Relaxed structures from a DFT study of the coincidence interface of Mo(110) with N-terminated TiN(111)

They can include metastable forms and reference structures, such as a clean host or a free molecule. Learned potentials proposed many of the starting structures, and made any amorphous part.

A periodic cell (Mo82N52Ti39), relaxed in r2SCAN with the first 40 atoms held:
173
Lattice="7.2762 2.5725 0 -1.819 12.8626 0 -0.2757 -3.5504 21.373" pbc="T T T"
Mo 0.443 2.024 0.639
Mo 1.603 7.404 0.567
Mo 4.315 7.433 0.592
Mo 6.047 9.981 0.614
Mo 3.158 10.053 0.596
Mo 3.208 2.071 0.651
Mo 6.03 2.085 0.685
Mo -0.333 4.696 0.75
Mo 5.012 4.681 0.707
Mo -0.236 12.357 0.722
Mo 2.336 4.698 0.765
Mo 0.446 9.8 0.826
Mo 5.066 12.453 0.809
Mo 2.44 12.564 0.903
Ti 0.015 -1.74 19.273
Ti 2.944 -1.738 19.302
Ti 1.447 0.794 19.307
Ti 4.363 0.821 19.283
Ti 2.827 3.326 19.341
Ti 5.783 3.336 19.334
Ti 4.052 11.103 19.335
Ti -0.108 3.313 19.379
Ti 4.223 5.902 19.402
Ti -0.28 8.522 19.392
Ti 5.615 8.504 19.446
Ti 1.272 5.947 19.465
Ti 2.655 8.497 19.501
N -0.018 -0.075 20.475
N 2.939 -0.001 20.533
N 1.364 2.379 20.514
N 4.292 2.438 20.473
N 1.493 -2.5 20.638
N 5.896 0.07 20.634
N 2.763 4.922 20.616
N 5.657 4.893 20.629
N -0.099 4.889 20.664
N 4.308 7.502 20.699
N 2.532 10.395 20.686
N 5.403 10.395 20.726
N 1.118 7.726 20.833
Mo 1.47 3.445 2.908
Mo 4.184 3.449 2.939
Mo 6.002 6.04 2.867
Mo 0.533 6.062 2.9
Mo 3.255 6.059 2.865
Mo 2.369 8.623 2.917
Mo 5.081 8.642 2.917
Mo 2.342 0.895 2.978
Mo 6.908 3.449 2.951
Mo -0.377 8.598 3.004
Mo -1.286 11.194 3.022
Mo 1.448 11.173 3.031
Mo 4.182 11.165 3.011
Mo 3.271 13.78 3.047
Mo 0.511 2.188 5.181
Mo 3.242 2.185 5.204
Mo 5.973 2.188 5.219
Mo -0.359 4.755 5.161
Mo 2.357 4.76 5.157
Mo 5.072 4.759 5.175
Mo 1.476 7.319 5.186
Mo 4.198 7.325 5.165
Mo 0.539 9.888 5.227
Mo 3.281 9.889 5.214
Mo 6.016 9.885 5.202
Mo -0.396 12.47 5.221
Mo 2.341 12.467 5.227
Mo 5.073 12.468 5.245
Mo -0.386 0.895 7.435
Mo 2.339 0.892 7.41
Mo 1.447 3.475 7.399
Mo 4.171 3.482 7.405
Mo 0.55 6.032 7.409
Mo 3.285 6.032 7.418
Mo 6.005 6.034 7.412
Mo -0.37 8.605 7.429
Mo 2.365 8.6 7.415
Mo 5.097 8.608 7.406
Mo -1.303 11.175 7.44
Mo 1.441 11.173 7.422
Mo 4.168 11.174 7.427
Mo 5.076 0.91 7.456
Mo 1.377 -0.445 9.634
Mo 3.243 2.151 9.619
Mo -0.308 4.801 9.628
Mo 2.435 4.789 9.643
Mo 1.505 7.332 9.649
Mo 4.242 7.351 9.635
Mo 0.55 2.211 9.659
Mo 5.949 2.192 9.706
Mo 5.132 4.761 9.703
Mo -1.248 7.317 9.659
Mo 0.511 9.857 9.683
Mo 3.274 9.871 9.67
Mo 2.285 12.415 9.654
Mo 5.027 12.442 9.683
Mo 4.555 0.767 11.93
Mo 1.198 5.867 11.949
Mo -0.207 8.459 11.943
Mo 5.576 8.46 11.95
Mo 4.176 11.025 11.92
Mo 1.323 11.079 11.926
Mo 0.211 -1.797 11.97
Mo 1.465 0.694 11.984
Mo -0.14 3.296 11.978
Mo 2.925 3.285 11.971
Mo 4.153 5.895 11.979
Mo 2.681 8.442 11.952
N 0.037 -0.067 13.227
N 3 -0.043 13.167
N 1.391 2.539 13.172
N 4.353 2.502 13.205
N 2.713 5.081 13.234
N 5.683 5.125 13.24
N 1.233 7.605 13.25
N -0.195 10.186 13.219
N 2.705 10.183 13.23
N 5.603 10.183 13.242
N 4.145 12.775 13.198
N -0.219 5.069 13.252
N 4.146 7.635 13.265
Ti -0.094 1.64 14.331
Ti 5.847 1.708 14.336
Ti 1.529 -0.944 14.405
Ti 2.862 1.663 14.405
Ti 4.303 4.197 14.363
Ti 2.628 11.931 14.43
Ti 1.324 4.231 14.487
Ti -0.195 6.768 14.512
Ti 2.733 6.773 14.511
Ti 5.653 6.795 14.479
Ti -1.712 9.34 14.469
Ti 1.226 9.337 14.489
Ti 4.151 9.343 14.509
N 0.06 -1.795 15.626
N 1.432 0.776 15.619
N 4.391 0.786 15.602
N 2.83 3.353 15.634
N 5.775 3.36 15.611
N -0.123 3.349 15.657
N 1.275 5.924 15.706
N 4.214 5.922 15.684
N -0.238 8.486 15.694
N 2.691 8.482 15.711
N 5.619 8.503 15.724
N 1.192 11.056 15.664
N 4.106 11.063 15.675
Ti 0.006 -0.082 16.868
Ti 2.944 -0.09 16.881
Ti 5.876 -0.083 16.89
Ti 1.371 2.471 16.878
Ti 4.323 2.488 16.873
Ti 2.765 5.04 16.92
Ti 5.706 5.057 16.894
Ti -0.277 10.201 16.919
Ti 2.659 10.196 16.949
Ti -0.171 5.056 16.968
Ti -1.682 7.63 16.975
Ti 1.243 7.618 16.988
Ti 4.169 7.642 16.996
N 1.479 -0.925 18.078
N 4.42 -0.924 18.111
N -0.072 1.63 18.098
N 2.875 1.639 18.07
N 5.817 1.649 18.066
N 4.268 4.201 18.127
N -1.739 9.363 18.144
N 1.319 4.202 18.172
N -0.207 6.773 18.238
N 2.726 6.768 18.235
N 5.663 6.767 18.199
N 1.208 9.345 18.198
N 4.127 9.345 18.235

A periodic cell (Mo82N52Ti39), relaxed in r2SCAN with the first 40 atoms held:
173
Lattice="7.2762 2.5725 0 -1.819 12.8626 0 -0.2757 -3.5504 21.373" pbc="T T T"
Mo 0.443 2.024 0.639
Mo 1.603 7.404 0.567
Mo 4.315 7.433 0.592
Mo 6.047 9.981 0.614
Mo 3.158 10.053 0.596
Mo 3.208 2.071 0.651
Mo 6.03 2.085 0.685
Mo -0.333 4.696 0.75
Mo 5.012 4.681 0.707
Mo -0.236 12.357 0.722
Mo 2.336 4.698 0.765
Mo 0.446 9.8 0.826
Mo 5.066 12.453 0.809
Mo 2.44 12.564 0.903
Ti 0.015 -1.74 19.273
Ti 2.944 -1.738 19.302
Ti 1.447 0.794 19.307
Ti 4.363 0.821 19.283
Ti 2.827 3.326 19.341
Ti 5.783 3.336 19.334
Ti 4.052 11.103 19.335
Ti -0.108 3.313 19.379
Ti 4.223 5.902 19.402
Ti -0.28 8.522 19.392
Ti 5.615 8.504 19.446
Ti 1.272 5.947 19.465
Ti 2.655 8.497 19.501
N -0.018 -0.075 20.475
N 2.939 -0.001 20.533
N 1.364 2.379 20.514
N 4.292 2.438 20.473
N 1.493 -2.5 20.638
N 5.896 0.07 20.634
N 2.763 4.922 20.616
N 5.657 4.893 20.629
N -0.099 4.889 20.664
N 4.308 7.502 20.699
N 2.532 10.395 20.686
N 5.403 10.395 20.726
N 1.118 7.726 20.833
Mo 1.472 3.445 2.905
Mo 4.188 3.447 2.933
Mo 6.912 3.444 2.947
Mo 6.005 6.039 2.864
Mo 0.534 6.062 2.903
Mo 3.259 6.061 2.865
Mo 2.373 8.622 2.92
Mo 5.083 8.641 2.918
Mo 2.347 0.89 2.977
Mo -0.372 8.594 3.004
Mo -1.279 11.186 3.022
Mo 1.455 11.168 3.029
Mo 4.185 11.159 3.011
Mo 3.275 13.773 3.048
Mo 0.518 2.187 5.175
Mo 3.241 2.184 5.193
Mo 5.981 2.181 5.205
Mo -0.357 4.76 5.158
Mo 2.363 4.762 5.152
Mo 5.076 4.758 5.165
Mo 1.48 7.32 5.187
Mo 4.202 7.326 5.161
Mo 0.55 9.879 5.236
Mo 3.286 9.883 5.224
Mo 6.022 9.886 5.211
Mo -0.382 12.457 5.215
Mo 2.35 12.46 5.226
Mo 5.088 12.457 5.241
Mo -0.369 0.893 7.399
Mo 2.352 0.884 7.413
Mo 5.07 0.87 7.412
Mo 1.455 3.479 7.39
Mo 4.18 3.477 7.38
Mo 0.566 6.037 7.413
Mo 3.291 6.046 7.408
Mo 6.017 6.044 7.405
Mo 2.376 8.596 7.43
Mo 5.118 8.616 7.433
Mo -1.294 11.158 7.429
Mo 4.176 11.166 7.445
Mo -0.366 8.596 7.45
Mo 1.433 11.148 7.454
Mo 1.372 -0.457 9.642
Mo 5.944 2.148 9.605
Mo 0.575 2.199 9.636
Mo 3.255 2.172 9.601
Mo -0.282 4.802 9.64
Mo 2.446 4.794 9.627
Mo 5.158 4.788 9.636
Mo 4.253 7.352 9.635
Mo -1.205 7.322 9.712
Mo 1.507 7.339 9.661
Mo 0.512 9.826 9.73
Mo 3.287 9.858 9.698
Mo 2.285 12.411 9.653
Mo 5.02 12.419 9.687
Mo 4.536 0.774 11.936
Mo 1.313 11.066 11.921
Mo 0.222 -1.797 11.954
Mo 1.576 0.764 11.956
Mo -0.17 3.309 11.961
Mo 2.821 3.31 11.962
Mo 5.847 3.305 11.962
Mo 1.236 5.886 11.981
Mo 4.163 5.891 11.957
Mo 2.647 8.436 11.964
Mo 5.532 8.447 11.961
Mo 4.195 11.052 11.961
N 0.06 -0.029 13.19
N 3.031 -0.041 13.202
N 1.353 2.542 13.215
N 4.349 2.544 13.195
N -0.227 5.063 13.235
N 2.733 5.068 13.247
N 5.666 5.098 13.236
N 2.684 10.182 13.226
N -0.209 10.259 13.246
N 4.144 12.795 13.189
N 1.242 7.603 13.269
N 4.136 7.61 13.266
N 5.568 10.165 13.257
Ti 1.506 -0.898 14.41
Ti 2.89 1.69 14.443
Ti 5.847 1.66 14.422
Ti -0.223 6.83 14.377
Ti -1.692 9.317 14.375
Ti 1.154 9.34 14.375
Ti 2.633 11.93 14.441
Ti -0.068 1.688 14.46
Ti 1.303 4.242 14.493
Ti 4.253 4.252 14.475
Ti 2.718 6.785 14.492
Ti 5.65 6.798 14.514
Ti 4.115 9.339 14.484
N 0.064 -1.798 15.617
N 1.452 0.804 15.635
N 4.396 0.786 15.619
N 5.775 3.359 15.633
N 1.177 11.062 15.643
N -0.127 3.372 15.686
N 2.817 3.373 15.66
N 1.26 5.94 15.695
N 4.214 5.935 15.715
N -0.246 8.485 15.669
N 2.666 8.48 15.709
N 5.606 8.508 15.697
N 4.107 11.058 15.656
Ti 0.006 -0.068 16.88
Ti 2.947 -0.082 16.882
Ti 5.88 -0.092 16.889
Ti 1.376 2.49 16.885
Ti 4.333 2.495 16.878
Ti 2.769 5.048 16.937
Ti 5.712 5.055 16.908
Ti -0.286 10.207 16.909
Ti 2.647 10.186 16.942
Ti -0.179 5.06 16.961
Ti -1.693 7.625 16.96
Ti 1.239 7.623 16.99
Ti 4.161 7.621 17.001
N 1.482 -0.925 18.076
N 4.417 -0.928 18.106
N -0.064 1.635 18.11
N 2.878 1.644 18.079
N 5.822 1.645 18.07
N 4.27 4.203 18.138
N -1.739 9.356 18.137
N 1.316 4.213 18.179
N -0.214 6.773 18.231
N 2.717 6.771 18.236
N 5.662 6.773 18.204
N 1.197 9.347 18.191
N 4.121 9.341 18.225

A periodic cell (Mo82N52Ti39), relaxed in r2SCAN with the first 40 atoms held:
173
Lattice="7.2762 2.5725 0 -1.819 12.8626 0 -0.2757 -3.5504 21.373" pbc="T T T"
Mo 0.443 2.024 0.639
Mo 1.603 7.404 0.567
Mo 4.315 7.433 0.592
Mo 6.047 9.981 0.614
Mo 3.158 10.053 0.596
Mo 3.208 2.071 0.651
Mo 6.03 2.085 0.685
Mo -0.333 4.696 0.75
Mo 5.012 4.681 0.707
Mo -0.236 12.357 0.722
Mo 2.336 4.698 0.765
Mo 0.446 9.8 0.826
Mo 5.066 12.453 0.809
Mo 2.44 12.564 0.903
Ti 0.015 -1.74 19.273
Ti 2.944 -1.738 19.302
Ti 1.447 0.794 19.307
Ti 4.363 0.821 19.283
Ti 2.827 3.326 19.341
Ti 5.783 3.336 19.334
Ti 4.052 11.103 19.335
Ti -0.108 3.313 19.379
Ti 4.223 5.902 19.402
Ti -0.28 8.522 19.392
Ti 5.615 8.504 19.446
Ti 1.272 5.947 19.465
Ti 2.655 8.497 19.501
N -0.018 -0.075 20.475
N 2.939 -0.001 20.533
N 1.364 2.379 20.514
N 4.292 2.438 20.473
N 1.493 -2.5 20.638
N 5.896 0.07 20.634
N 2.763 4.922 20.616
N 5.657 4.893 20.629
N -0.099 4.889 20.664
N 4.308 7.502 20.699
N 2.532 10.395 20.686
N 5.403 10.395 20.726
N 1.118 7.726 20.833
Mo 1.451 3.447 2.903
Mo 4.165 3.452 2.94
Mo 5.984 6.045 2.86
Mo 0.515 6.066 2.904
Mo 3.238 6.065 2.86
Mo 2.35 8.629 2.918
Mo 5.061 8.647 2.911
Mo 2.325 0.897 2.975
Mo 6.889 3.455 2.951
Mo -0.397 8.601 3.006
Mo -1.309 11.198 3.023
Mo 1.427 11.177 3.028
Mo 4.157 11.17 3.012
Mo 3.248 13.783 3.046
Mo -0.4 4.758 5.15
Mo 0.472 2.192 5.173
Mo 3.193 2.194 5.197
Mo 5.936 2.2 5.22
Mo 2.313 4.756 5.158
Mo 5.028 4.763 5.16
Mo 1.437 7.321 5.188
Mo 4.159 7.324 5.162
Mo 0.503 9.892 5.231
Mo 3.245 9.891 5.212
Mo 5.979 9.89 5.201
Mo -0.433 12.471 5.216
Mo 2.297 12.48 5.238
Mo 5.04 12.471 5.248
Mo 2.237 0.91 7.436
Mo 4.991 0.887 7.425
Mo 1.384 3.474 7.413
Mo 4.105 3.476 7.393
Mo 6.814 3.48 7.419
Mo 0.511 6.034 7.407
Mo 3.239 6.042 7.395
Mo 5.971 6.032 7.396
Mo -0.42 8.607 7.431
Mo 2.316 8.612 7.417
Mo 5.056 8.608 7.404
Mo -1.369 11.184 7.431
Mo 1.378 11.175 7.425
Mo 4.115 11.175 7.433
Mo 1.27 -0.419 9.621
Mo 5.806 2.148 9.625
Mo 3.066 2.162 9.606
Mo -0.34 4.74 9.631
Mo 2.391 4.788 9.632
Mo 5.117 4.786 9.639
Mo 1.46 7.332 9.639
Mo 4.206 7.348 9.611
Mo -1.284 7.317 9.655
Mo 0.446 9.881 9.675
Mo 3.227 9.875 9.666
Mo 2.187 12.434 9.656
Mo 4.956 12.426 9.673
Mo 0.215 -1.798 11.909
Mo 1.684 0.806 11.906
Mo 4.6 0.771 11.925
Mo -0.084 3.351 11.863
Mo 2.678 8.445 11.931
Mo 5.586 8.445 11.94
Mo -0.202 8.456 11.937
Mo 4.185 11.032 11.931
Mo 1.304 11.05 11.925
Mo 2.926 3.3 11.968
Mo 5.938 3.324 11.956
Mo 1.277 5.855 11.963
Mo 4.236 5.885 11.953
N 3.06 -0.062 13.18
N 0.143 -0.047 13.168
N 1.416 2.546 13.187
N 4.429 2.537 13.186
N -0.19 5.026 13.208
N 2.779 5.086 13.231
N 5.751 5.101 13.188
N 1.242 7.603 13.244
N 4.155 7.621 13.238
N -0.193 10.197 13.21
N 2.709 10.173 13.224
N 5.615 10.17 13.232
N 4.187 12.774 13.2
Ti 1.546 -0.929 14.419
Ti -0.012 1.671 14.424
Ti 2.927 1.676 14.408
Ti 5.879 1.654 14.409
Ti 2.668 11.913 14.436
Ti 1.349 4.224 14.461
Ti 4.298 4.244 14.466
Ti -0.186 6.76 14.506
Ti 2.744 6.781 14.502
Ti 5.684 6.774 14.477
Ti -1.682 9.327 14.464
Ti 1.242 9.331 14.484
Ti 4.168 9.329 14.492
N 0.084 -1.799 15.626
N 1.482 0.785 15.608
N 4.421 0.783 15.61
N 2.852 3.36 15.641
N 5.809 3.36 15.616
N 1.199 11.057 15.649
N -0.095 3.36 15.666
N 1.29 5.921 15.697
N 4.232 5.932 15.688
N -0.219 8.473 15.688
N 2.704 8.482 15.708
N 5.634 8.486 15.703
N 4.126 11.051 15.671
Ti 0.021 -0.075 16.865
Ti 2.961 -0.085 16.873
Ti 5.892 -0.091 16.896
Ti 1.401 2.479 16.872
Ti 4.356 2.496 16.872
Ti 2.782 5.05 16.92
Ti 5.73 5.05 16.894
Ti -0.272 10.196 16.915
Ti 2.664 10.193 16.943
Ti -0.157 5.048 16.958
Ti -1.676 7.627 16.963
Ti 1.25 7.622 16.987
Ti 4.183 7.625 16.979
N 1.492 -0.925 18.078
N 4.426 -0.926 18.109
N -0.054 1.633 18.099
N 2.891 1.641 18.073
N 5.831 1.647 18.068
N 4.278 4.204 18.129
N -1.732 9.355 18.144
N 1.326 4.204 18.172
N -0.204 6.767 18.231
N 2.729 6.77 18.235
N 5.669 6.767 18.198
N 1.211 9.345 18.196
N 4.13 9.34 18.229

A periodic cell (Mo84N52Ti39), relaxed in r2SCAN with the first 40 atoms held:
175
Lattice="7.2762 2.5725 0 -1.819 12.8626 0 -0.2757 -3.5504 21.373" pbc="T T T"
Mo 0.443 2.024 0.639
Mo 1.603 7.404 0.567
Mo 4.315 7.433 0.592
Mo 6.047 9.981 0.614
Mo 3.158 10.053 0.596
Mo 3.208 2.071 0.651
Mo 6.03 2.085 0.685
Mo -0.333 4.696 0.75
Mo 5.012 4.681 0.707
Mo -0.236 12.357 0.722
Mo 2.336 4.698 0.765
Mo 0.446 9.8 0.826
Mo 5.066 12.453 0.809
Mo 2.44 12.564 0.903
Ti 0.015 -1.74 19.273
Ti 2.944 -1.738 19.302
Ti 1.447 0.794 19.307
Ti 4.363 0.821 19.283
Ti 2.827 3.326 19.341
Ti 5.783 3.336 19.334
Ti 4.052 11.103 19.335
Ti -0.108 3.313 19.379
Ti 4.223 5.902 19.402
Ti -0.28 8.522 19.392
Ti 5.615 8.504 19.446
Ti 1.272 5.947 19.465
Ti 2.655 8.497 19.501
N -0.018 -0.075 20.475
N 2.939 -0.001 20.533
N 1.364 2.379 20.514
N 4.292 2.438 20.473
N 1.493 -2.5 20.638
N 5.896 0.07 20.634
N 2.763 4.922 20.616
N 5.657 4.893 20.629
N -0.099 4.889 20.664
N 4.308 7.502 20.699
N 2.532 10.395 20.686
N 5.403 10.395 20.726
N 1.118 7.726 20.833
Mo 3.272 6.092 2.838
Mo 6.018 6.063 2.845
Mo 1.487 3.469 2.881
Mo 4.202 3.469 2.912
Mo 6.928 3.469 2.927
Mo 0.55 6.095 2.873
Mo 2.387 8.659 2.897
Mo 5.097 8.676 2.887
Mo 2.366 0.915 2.959
Mo -0.359 8.63 2.985
Mo -1.263 11.216 3
Mo 1.472 11.199 3.006
Mo 4.202 11.194 2.991
Mo 3.296 13.803 3.026
Mo 0.559 2.234 5.131
Mo -0.323 4.819 5.104
Mo 2.395 4.819 5.103
Mo 5.11 4.814 5.116
Mo 1.503 7.389 5.136
Mo 4.226 7.391 5.11
Mo 3.284 2.235 5.151
Mo 6.02 2.232 5.16
Mo 0.575 9.948 5.197
Mo 3.311 9.954 5.179
Mo 6.042 9.953 5.162
Mo -0.341 12.513 5.17
Mo 2.389 12.516 5.197
Mo 5.12 12.523 5.216
Mo -0.304 0.973 7.332
Mo 1.518 3.564 7.312
Mo 4.252 3.559 7.322
Mo 0.603 6.138 7.337
Mo 3.331 6.146 7.317
Mo 6.062 6.142 7.3
Mo 5.151 8.707 7.346
Mo 2.412 0.965 7.362
Mo 5.123 0.973 7.389
Mo -0.317 8.692 7.391
Mo 2.412 8.697 7.367
Mo -1.251 11.26 7.403
Mo 1.482 11.257 7.405
Mo 4.219 11.258 7.407
Mo 0.611 2.301 9.476
Mo 3.315 2.303 9.546
Mo -0.226 4.917 9.514
Mo 2.497 4.902 9.481
Mo 5.206 4.884 9.484
Mo 4.318 7.483 9.52
Mo 1.479 -0.309 9.641
Mo 6.029 2.298 9.629
Mo -1.19 7.428 9.638
Mo 1.558 7.447 9.612
Mo 3.325 9.992 9.639
Mo 2.398 12.547 9.646
Mo 5.124 12.537 9.634
Mo 0.584 9.973 9.65
Mo 1.64 3.595 11.616
Mo 2.4 1.033 11.694
Mo 5.07 1.112 11.719
Mo 6.233 6.235 11.67
Mo 3.594 6.306 11.663
Mo -0.206 1.157 11.805
Mo 4.327 3.78 11.784
Mo 0.402 -1.622 11.896
Mo 0.934 6.108 11.908
Mo -0.261 8.629 11.926
Mo 2.541 8.688 11.922
Mo 5.375 8.703 11.9
Mo 1.331 11.209 11.934
Mo 4.158 11.208 11.933
N 2.759 4.89 13.072
N 1.377 2.296 13.213
N 5.756 4.845 13.182
N -0.393 5.075 13.182
N 4.005 7.695 13.22
N 4.18 12.843 13.234
N 3.005 -0.091 13.345
N 4.368 2.396 13.337
N 1.146 7.702 13.259
N -0.188 10.251 13.262
N 2.688 10.281 13.264
N 5.561 10.28 13.255
N 0.056 -0.136 13.39
Ti 1.301 4.175 14.418
Ti 1.519 -0.956 14.498
Ti -0.056 1.598 14.525
Ti 2.877 1.605 14.479
Ti 5.827 1.606 14.476
Ti 4.26 4.158 14.49
Ti -0.238 6.73 14.493
Ti 2.685 6.712 14.452
Ti 5.622 6.736 14.476
Ti -1.727 9.348 14.516
Ti 1.208 9.334 14.535
Ti 4.117 9.317 14.51
Ti 2.632 11.922 14.496
N 0.058 -1.816 15.708
N 1.444 0.761 15.704
N 4.386 0.765 15.698
N 2.794 3.345 15.671
N 5.757 3.337 15.697
N -0.147 3.352 15.671
N 1.24 5.906 15.684
N 4.176 5.915 15.679
N -0.246 8.467 15.714
N 2.671 8.46 15.71
N 5.586 8.472 15.706
N 1.183 11.045 15.715
N 4.11 11.041 15.712
Ti -0.01 -0.089 16.906
Ti 2.939 -0.091 16.91
Ti 5.875 -0.096 16.931
Ti 1.36 2.49 16.883
Ti 4.315 2.489 16.895
Ti -0.193 5.041 16.932
Ti 2.736 5.049 16.89
Ti 5.683 5.059 16.895
Ti -1.696 7.63 16.976
Ti 1.228 7.626 16.997
Ti 4.143 7.628 16.975
Ti -0.284 10.193 16.954
Ti 2.653 10.204 16.965
N 1.477 -0.928 18.106
N 4.415 -0.929 18.134
N -0.081 1.638 18.11
N 2.865 1.643 18.092
N 5.808 1.646 18.095
N 4.252 4.207 18.13
N 1.306 4.207 18.169
N -0.213 6.758 18.23
N 2.715 6.76 18.231
N 5.651 6.767 18.194
N 1.209 9.339 18.206
N 4.125 9.33 18.235
N -1.74 9.35 18.162

A periodic cell (Mo84N52Ti39), relaxed in r2SCAN with the first 40 atoms held:
175
Lattice="7.2762 2.5725 0 -1.819 12.8626 0 -0.2757 -3.5504 21.373" pbc="T T T"
Mo 0.443 2.024 0.639
Mo 1.603 7.404 0.567
Mo 4.315 7.433 0.592
Mo 6.047 9.981 0.614
Mo 3.158 10.053 0.596
Mo 3.208 2.071 0.651
Mo 6.03 2.085 0.685
Mo -0.333 4.696 0.75
Mo 5.012 4.681 0.707
Mo -0.236 12.357 0.722
Mo 2.336 4.698 0.765
Mo 0.446 9.8 0.826
Mo 5.066 12.453 0.809
Mo 2.44 12.564 0.903
Ti 0.015 -1.74 19.273
Ti 2.944 -1.738 19.302
Ti 1.447 0.794 19.307
Ti 4.363 0.821 19.283
Ti 2.827 3.326 19.341
Ti 5.783 3.336 19.334
Ti 4.052 11.103 19.335
Ti -0.108 3.313 19.379
Ti 4.223 5.902 19.402
Ti -0.28 8.522 19.392
Ti 5.615 8.504 19.446
Ti 1.272 5.947 19.465
Ti 2.655 8.497 19.501
N -0.018 -0.075 20.475
N 2.939 -0.001 20.533
N 1.364 2.379 20.514
N 4.292 2.438 20.473
N 1.493 -2.5 20.638
N 5.896 0.07 20.634
N 2.763 4.922 20.616
N 5.657 4.893 20.629
N -0.099 4.889 20.664
N 4.308 7.502 20.699
N 2.532 10.395 20.686
N 5.403 10.395 20.726
N 1.118 7.726 20.833
Mo 3.261 6.097 2.838
Mo 6.007 6.069 2.843
Mo 1.476 3.474 2.883
Mo 4.19 3.475 2.912
Mo 6.916 3.475 2.929
Mo 0.537 6.101 2.87
Mo 2.374 8.666 2.894
Mo 5.084 8.684 2.885
Mo 2.353 0.923 2.959
Mo -0.374 8.639 2.985
Mo -1.276 11.226 3
Mo 1.457 11.209 3.008
Mo 4.186 11.204 2.99
Mo 3.28 13.811 3.028
Mo 0.534 2.241 5.135
Mo -0.348 4.825 5.101
Mo 2.371 4.824 5.1
Mo 5.088 4.819 5.116
Mo 1.478 7.398 5.128
Mo 4.205 7.398 5.105
Mo 3.259 2.244 5.155
Mo 5.994 2.242 5.163
Mo 0.55 9.964 5.193
Mo 3.286 9.966 5.173
Mo 6.017 9.964 5.155
Mo -0.367 12.528 5.176
Mo 2.361 12.533 5.204
Mo 5.092 12.537 5.212
Mo -0.338 0.988 7.343
Mo 1.486 3.574 7.321
Mo 4.213 3.568 7.327
Mo 0.568 6.149 7.318
Mo 6.029 6.149 7.307
Mo 3.297 6.154 7.303
Mo 5.112 8.72 7.34
Mo 2.371 0.986 7.379
Mo 5.085 0.992 7.4
Mo -0.357 8.71 7.377
Mo 2.383 8.715 7.353
Mo -1.284 11.279 7.406
Mo 1.45 11.274 7.407
Mo 4.187 11.278 7.401
Mo 0.557 2.326 9.529
Mo -0.294 4.916 9.487
Mo 2.426 4.897 9.487
Mo 5.123 4.886 9.472
Mo 1.522 7.49 9.531
Mo 4.253 7.497 9.52
Mo 3.252 2.337 9.591
Mo 5.984 2.308 9.632
Mo -1.235 7.45 9.62
Mo 0.545 10.004 9.64
Mo 3.297 10.01 9.641
Mo 5.095 12.556 9.636
Mo 1.445 -0.281 9.656
Mo 2.361 12.563 9.65
Mo 6.071 6.176 11.604
Mo 2.349 1.125 11.713
Mo 5.025 1.1 11.745
Mo 3.416 6.25 11.68
Mo 0.773 6.309 11.687
Mo -0.308 1.126 11.776
Mo 1.499 3.782 11.769
Mo 4.275 3.765 11.815
Mo 0.38 -1.593 11.892
Mo -0.315 8.698 11.922
Mo 2.516 8.706 11.905
Mo 5.366 8.687 11.925
Mo 1.312 11.241 11.938
Mo 4.139 11.219 11.925
N -0.131 4.888 13.061
N 5.998 -0.018 13.238
N 2.868 4.826 13.166
N 5.753 4.849 13.198
N 1.124 7.703 13.226
N 3.996 7.659 13.191
N 3.007 -0.06 13.327
N 1.402 2.337 13.271
N -0.202 10.277 13.27
N 2.679 10.285 13.255
N 5.539 10.281 13.254
N 0.065 -0.117 13.388
N 4.376 2.397 13.361
Ti -0.221 6.701 14.446
Ti 5.666 6.741 14.416
Ti 1.525 -0.951 14.501
Ti -0.039 1.592 14.524
Ti 2.887 1.596 14.499
Ti 5.839 1.6 14.489
Ti 1.334 4.152 14.48
Ti 4.299 4.152 14.525
Ti 2.716 6.728 14.473
Ti -1.721 9.337 14.511
Ti 1.208 9.314 14.514
Ti 4.132 9.305 14.493
Ti 2.629 11.921 14.491
N 0.065 -1.822 15.709
N 1.452 0.758 15.714
N 4.398 0.758 15.704
N -0.133 3.348 15.683
N 2.823 3.337 15.703
N 5.78 3.331 15.713
N 1.26 5.905 15.678
N 4.206 5.917 15.677
N -0.239 8.453 15.698
N 2.677 8.459 15.705
N 5.605 8.467 15.683
N 1.187 11.038 15.708
N 4.112 11.035 15.705
Ti -0.002 -0.091 16.909
Ti 2.948 -0.095 16.916
Ti 5.881 -0.1 16.934
Ti 1.373 2.482 16.896
Ti 4.328 2.483 16.908
Ti -0.181 5.046 16.923
Ti 2.753 5.05 16.913
Ti 5.704 5.064 16.898
Ti -1.687 7.624 16.964
Ti 1.233 7.617 16.983
Ti 4.16 7.62 16.954
Ti -0.278 10.195 16.953
Ti 2.654 10.194 16.956
N 1.482 -0.931 18.108
N 4.419 -0.936 18.131
N -0.075 1.636 18.116
N 2.872 1.64 18.1
N 5.816 1.64 18.1
N 4.263 4.209 18.134
N 1.311 4.209 18.17
N -0.211 6.758 18.227
N 2.721 6.764 18.228
N 5.658 6.77 18.192
N -1.735 9.343 18.157
N 1.211 9.333 18.202
N 4.129 9.328 18.229
